Relaxed structures from a DFT study of the reaction NH3(g) → NH2* + H* (dissociative adsorption) at the two atoms of one dimer (bare Si and bare Si) on otherwise H-covered Si(001)-2×1

They can include metastable forms and reference structures, such as a clean host or a free molecule. Learned potentials proposed many of the starting structures, and made any amorphous part.

A slab (H49NSi112), relaxed in r2SCAN+rVV10 with the first 64 atoms held:
162
Lattice="15.3748 0 0 0 15.3748 0 0 0 25" pbc="T T F"
H 1.922 0.789 6
H 5.766 0.789 6
H 9.609 0.789 6
H 13.453 0.789 6
H 1.922 3.055 6
H 5.766 3.055 6
H 9.609 3.055 6
H 13.453 3.055 6
H 1.922 4.633 6
H 5.766 4.633 6
H 9.609 4.633 6
H 13.453 4.633 6
H 1.922 6.899 6
H 5.766 6.899 6
H 9.609 6.899 6
H 13.453 6.899 6
H 1.922 8.476 6
H 5.766 8.476 6
H 9.609 8.476 6
H 13.453 8.476 6
H 1.922 10.742 6
H 5.766 10.742 6
H 9.609 10.742 6
H 13.453 10.742 6
H 1.922 12.32 6
H 5.766 12.32 6
H 9.609 12.32 6
H 13.453 12.32 6
H 1.922 14.586 6
H 5.766 14.586 6
H 9.609 14.586 6
H 13.453 14.586 6
Si 1.922 1.922 6.968
Si 5.766 1.922 6.968
Si 9.609 1.922 6.968
Si 13.453 1.922 6.968
Si 1.922 5.766 6.968
Si 5.766 5.766 6.968
Si 9.609 5.766 6.968
Si 13.453 5.766 6.968
Si 1.922 9.609 6.968
Si 5.766 9.609 6.968
Si 9.609 9.609 6.968
Si 13.453 9.609 6.968
Si 1.922 13.453 6.968
Si 5.766 13.453 6.968
Si 9.609 13.453 6.968
Si 13.453 13.453 6.968
Si 0 1.922 8.327
Si 3.844 1.922 8.327
Si 7.687 1.922 8.327
Si 11.531 1.922 8.327
Si 0 5.766 8.327
Si 3.844 5.766 8.327
Si 7.687 5.766 8.327
Si 11.531 5.766 8.327
Si 0 9.609 8.327
Si 3.844 9.609 8.327
Si 7.687 9.609 8.327
Si 11.531 9.609 8.327
Si 0 13.453 8.327
Si 3.844 13.453 8.327
Si 7.687 13.453 8.327
Si 11.531 13.453 8.327
Si 3.878 0 9.685
Si 7.657 0 9.684
Si 11.564 0 9.685
Si 15.342 0 9.683
Si 3.874 3.843 9.683
Si 7.656 3.842 9.681
Si 11.566 3.842 9.683
Si 15.335 3.845 9.688
Si 3.875 7.687 9.683
Si 7.662 7.687 9.683
Si 11.569 7.687 9.685
Si 15.338 7.687 9.685
Si 3.874 11.532 9.683
Si 7.656 11.532 9.681
Si 11.566 11.532 9.683
Si 15.335 11.529 9.687
Si 1.922 0 10.958
Si 9.61 0 10.962
Si 1.919 3.844 10.957
Si 9.61 3.841 10.951
Si 1.92 7.687 10.956
Si 9.614 7.687 10.96
Si 1.919 11.531 10.957
Si 9.61 11.534 10.952
Si 5.769 0 11.127
Si 13.454 0 11.125
Si 5.766 3.839 11.119
Si 13.448 3.854 11.137
Si 5.769 7.687 11.117
Si 13.455 7.687 11.134
Si 5.766 11.535 11.12
Si 13.448 11.52 11.137
Si 1.921 1.922 12.274
Si 9.614 1.924 12.274
Si 1.916 5.766 12.273
Si 9.649 5.76 12.268
Si 1.916 9.608 12.273
Si 9.649 9.614 12.269
Si 1.921 13.452 12.274
Si 9.614 13.45 12.274
Si 5.769 1.923 12.529
Si 13.452 1.923 12.525
Si 5.766 5.764 12.514
Si 13.429 5.775 12.549
Si 5.766 9.61 12.514
Si 13.429 9.6 12.549
Si 5.769 13.451 12.529
Si 13.452 13.452 12.525
Si 7.809 5.748 13.732
Si 7.809 9.627 13.734
Si 0.108 1.922 13.767
Si 3.736 1.921 13.765
Si 7.801 1.923 13.77
Si 11.425 1.929 13.769
Si 0.103 5.769 13.768
Si 3.738 5.761 13.758
Si 11.407 5.854 13.815
Si 11.407 9.521 13.815
Si 0.103 9.606 13.768
Si 3.738 9.613 13.758
Si 11.425 13.446 13.769
Si 0.108 13.452 13.767
Si 3.736 13.454 13.766
Si 7.801 13.452 13.77
Si 8.617 7.687 14.786
Si 0.717 0 14.985
Si 3.126 0 14.986
Si 8.414 0 14.988
Si 10.822 0 14.983
Si 0.716 3.846 14.985
Si 3.125 3.843 14.982
Si 8.439 3.847 14.976
Si 10.848 3.873 14.972
Si 0.721 7.687 14.991
Si 3.131 7.687 14.971
Si 0.716 11.528 14.985
Si 3.125 11.531 14.982
Si 8.439 11.528 14.977
Si 10.848 11.502 14.972
Si 10.951 7.687 15.276
H 0.186 0 16.381
H 3.662 0 16.38
H 7.878 -0.001 16.383
H 11.352 0 16.38
H 0.189 3.843 16.382
H 3.665 3.849 16.376
H 11.347 3.844 16.381
H 7.89 3.877 16.371
H 0.205 7.687 16.392
H 3.692 7.688 16.363
H 0.19 11.531 16.382
H 3.665 11.526 16.376
H 7.89 11.499 16.372
H 11.347 11.532 16.381
H 6.746 7.706 16.497
N 7.763 7.682 16.556
H 8.035 6.847 17.071
H 8.073 8.49 17.094

A slab (H49NSi112), relaxed in r2SCAN+rVV10 with the first 64 atoms held:
162
Lattice="15.3748 0 0 0 15.3748 0 0 0 25" pbc="T T F"
H 1.922 0.789 6
H 5.766 0.789 6
H 9.609 0.789 6
H 13.453 0.789 6
H 1.922 3.055 6
H 5.766 3.055 6
H 9.609 3.055 6
H 13.453 3.055 6
H 1.922 4.633 6
H 5.766 4.633 6
H 9.609 4.633 6
H 13.453 4.633 6
H 1.922 6.899 6
H 5.766 6.899 6
H 9.609 6.899 6
H 13.453 6.899 6
H 1.922 8.476 6
H 5.766 8.476 6
H 9.609 8.476 6
H 13.453 8.476 6
H 1.922 10.742 6
H 5.766 10.742 6
H 9.609 10.742 6
H 13.453 10.742 6
H 1.922 12.32 6
H 5.766 12.32 6
H 9.609 12.32 6
H 13.453 12.32 6
H 1.922 14.586 6
H 5.766 14.586 6
H 9.609 14.586 6
H 13.453 14.586 6
Si 1.922 1.922 6.968
Si 5.766 1.922 6.968
Si 9.609 1.922 6.968
Si 13.453 1.922 6.968
Si 1.922 5.766 6.968
Si 5.766 5.766 6.968
Si 9.609 5.766 6.968
Si 13.453 5.766 6.968
Si 1.922 9.609 6.968
Si 5.766 9.609 6.968
Si 9.609 9.609 6.968
Si 13.453 9.609 6.968
Si 1.922 13.453 6.968
Si 5.766 13.453 6.968
Si 9.609 13.453 6.968
Si 13.453 13.453 6.968
Si 0 1.922 8.327
Si 3.844 1.922 8.327
Si 7.687 1.922 8.327
Si 11.531 1.922 8.327
Si 0 5.766 8.327
Si 3.844 5.766 8.327
Si 7.687 5.766 8.327
Si 11.531 5.766 8.327
Si 0 9.609 8.327
Si 3.844 9.609 8.327
Si 7.687 9.609 8.327
Si 11.531 9.609 8.327
Si 0 13.453 8.327
Si 3.844 13.453 8.327
Si 7.687 13.453 8.327
Si 11.531 13.453 8.327
Si 3.878 0 9.685
Si 7.657 0 9.684
Si 11.564 0 9.685
Si 15.342 0 9.683
Si 3.874 3.843 9.683
Si 7.655 3.843 9.681
Si 11.566 3.843 9.683
Si 15.336 3.845 9.687
Si 3.875 7.687 9.683
Si 7.662 7.687 9.683
Si 11.569 7.687 9.685
Si 15.338 7.687 9.685
Si 3.874 11.531 9.683
Si 7.655 11.532 9.681
Si 11.566 11.532 9.683
Si 15.336 11.53 9.687
Si 1.922 0 10.958
Si 9.609 0 10.962
Si 1.919 3.844 10.957
Si 9.61 3.841 10.952
Si 1.92 7.687 10.956
Si 9.614 7.687 10.96
Si 1.919 11.531 10.957
Si 9.61 11.533 10.952
Si 5.769 0 11.127
Si 13.454 0 11.125
Si 5.766 3.84 11.12
Si 13.448 3.853 11.136
Si 5.768 7.687 11.117
Si 13.455 7.687 11.133
Si 5.766 11.534 11.12
Si 13.448 11.521 11.136
Si 1.921 1.922 12.274
Si 9.614 1.924 12.274
Si 1.917 5.766 12.273
Si 9.649 5.761 12.269
Si 1.917 9.608 12.273
Si 9.649 9.614 12.269
Si 1.921 13.452 12.274
Si 9.613 13.45 12.274
Si 5.768 1.923 12.529
Si 13.452 1.923 12.525
Si 5.766 5.765 12.516
Si 13.43 5.774 12.547
Si 5.765 9.609 12.515
Si 13.43 9.601 12.547
Si 5.768 13.451 12.529
Si 13.452 13.452 12.525
Si 7.809 5.75 13.735
Si 7.809 9.625 13.733
Si 0.108 1.922 13.767
Si 3.736 1.921 13.765
Si 7.8 1.923 13.77
Si 11.425 1.929 13.77
Si 0.103 5.769 13.767
Si 3.737 5.762 13.76
Si 11.41 5.852 13.813
Si 11.41 9.523 13.813
Si 0.103 9.606 13.767
Si 3.737 9.612 13.76
Si 11.425 13.446 13.77
Si 0.108 13.452 13.767
Si 3.736 13.454 13.766
Si 7.8 13.451 13.77
Si 8.614 7.688 14.794
Si 0.717 0 14.985
Si 3.125 0 14.986
Si 8.413 0 14.988
Si 10.822 0 14.984
Si 0.716 3.847 14.985
Si 3.124 3.843 14.982
Si 8.438 3.847 14.977
Si 10.847 3.873 14.973
Si 0.719 7.687 14.989
Si 3.129 7.687 14.974
Si 0.716 11.528 14.985
Si 3.124 11.531 14.982
Si 8.438 11.527 14.976
Si 10.847 11.502 14.973
Si 10.953 7.688 15.268
H 0.185 0 16.381
H 3.662 0 16.38
H 7.877 -0.001 16.383
H 11.351 0 16.38
H 0.189 3.844 16.382
H 3.665 3.849 16.376
H 11.347 3.844 16.381
H 7.886 3.876 16.371
H 0.201 7.687 16.39
H 3.683 7.687 16.367
H 0.189 11.531 16.382
H 3.665 11.526 16.376
H 7.886 11.496 16.37
H 11.347 11.532 16.382
N 7.808 7.689 16.601
H 7.181 6.9 16.745
H 7.29 8.546 16.784
H 8.572 7.625 17.274
